Relaxed point defects in CdGaSbTe (I212121)

Each is one defect in a periodic cell, named by the atoms that it adds and removes. Nearby atoms may have rearranged, and its site needn't be the most stable one. Unless it was free, the lattice is the bulk crystal's, which may come from another functional.

Sb in place of one Te atom (Cd24Ga24Sb25Te23, charge -1), relaxed in r2SCAN+rVV10:
96
Lattice="-9.5895 -9.6258 -6.1409 9.5895 -9.6258 -6.1409 6.393 -6.4172 12.2819" pbc="T T T"
Cd 0.054 -17.581 -10.733
Sb 1.694 -19.237 -9.204
Sb -1.709 -16.066 -9.208
Ga 3.211 -17.644 -7.803
Cd 0.007 -14.426 -7.787
Te 1.596 -16.229 -6.153
Te -4.806 -9.803 -6.152
Te 4.796 -19.058 -6.139
Te -1.594 -12.651 -6.148
Te 4.795 -12.646 -6.142
Te 1.592 -9.806 -6.137
Te 8.001 -9.806 -6.134
Cd 3.205 -20.864 -4.542
Ga 0.005 -17.643 -4.505
Ga 6.404 -17.649 -4.501
Cd -3.199 -14.429 -4.533
Cd 3.197 -14.44 -4.542
Ga -6.398 -11.202 -4.49
Ga -0.009 -11.228 -4.498
Ga 6.405 -11.226 -4.512
Cd -3.239 -8.007 -4.515
Cd 3.202 -8.014 -4.529
Sb 4.933 -22.422 -3.073
Sb 1.489 -19.251 -3.077
Sb -1.484 -16.04 -3.072
Sb 4.912 -16.044 -3.075
Sb -4.913 -12.823 -3.072
Sb 1.48 -12.834 -3.073
Sb 7.887 -12.83 -3.076
Sb -1.494 -9.617 -3.077
Sb 4.918 -9.627 -3.069
Sb -4.926 -6.378 -3.068
Sb 1.483 -6.411 -3.063
Ga 6.408 -14.443 -1.658
Ga 6.464 -20.911 -1.574
Cd 3.208 -17.657 -1.595
Ga -0.008 -14.431 -1.639
Cd -3.199 -11.224 -1.599
Cd 3.194 -11.227 -1.608
Cd 9.6 -11.232 -1.6
Ga -0.002 -8.023 -1.646
Ga 6.379 -8.004 -1.634
Cd -3.195 -4.811 -1.615
Cd 3.191 -4.794 -1.599
Sb 7.993 -22.317 0.001
Te 4.795 -19.444 -0.008
Te 1.601 -15.851 -0.002
Te 7.986 -15.878 -0.002
Te -1.6 -13.015 0.01
Te 4.808 -13.026 -0.016
Te 11.184 -13.04 0.002
Te 1.59 -9.444 0.009
Te 7.987 -9.437 0.001
Te -1.59 -6.597 0
Te 4.772 -6.598 0.017
Te 1.599 -3.004 0.004
Ga 9.52 -20.915 1.573
Cd -0.004 -17.653 1.6
Cd 6.393 -17.683 1.622
Ga 9.59 -14.464 1.639
Ga 3.205 -14.429 1.641
Cd -0.008 -11.221 1.647
Cd 6.39 -11.231 1.611
Cd 0.015 -4.81 1.604
Ga 3.224 -20.85 1.655
Ga -3.201 -14.438 1.661
Ga 3.184 -8.026 1.656
Sb 8.143 -19.258 3.059
Sb 1.716 -19.25 3.069
Sb 4.676 -16.051 3.065
Sb -1.684 -16.031 3.066
Sb 11.087 -16.041 3.081
Sb 1.712 -12.853 3.07
Sb 8.109 -12.847 3.065
Sb -1.746 -9.633 3.082
Sb 4.672 -9.631 3.079
Sb 1.705 -6.423 3.083
Ga 3.184 -17.639 4.506
Ga 9.586 -17.645 4.489
Cd 6.375 -14.437 4.533
Cd 12.825 -14.421 4.513
Ga 3.165 -11.225 4.498
Ga 9.598 -11.239 4.487
Cd -0.007 -8.058 4.526
Cd 6.383 -8.016 4.535
Ga 3.202 -4.816 4.489
Cd -0.05 -14.368 4.59
Te 4.776 -12.648 6.146
Te 11.203 -12.645 6.144
Te 7.986 -9.827 6.129
Te 4.794 -6.227 6.144
Te 1.593 -9.814 6.155
Cd 3.188 -8.029 7.732
Ga 6.382 -11.233 7.783
Sb 4.914 -9.613 9.212
Ga 6.404 -7.998 10.624
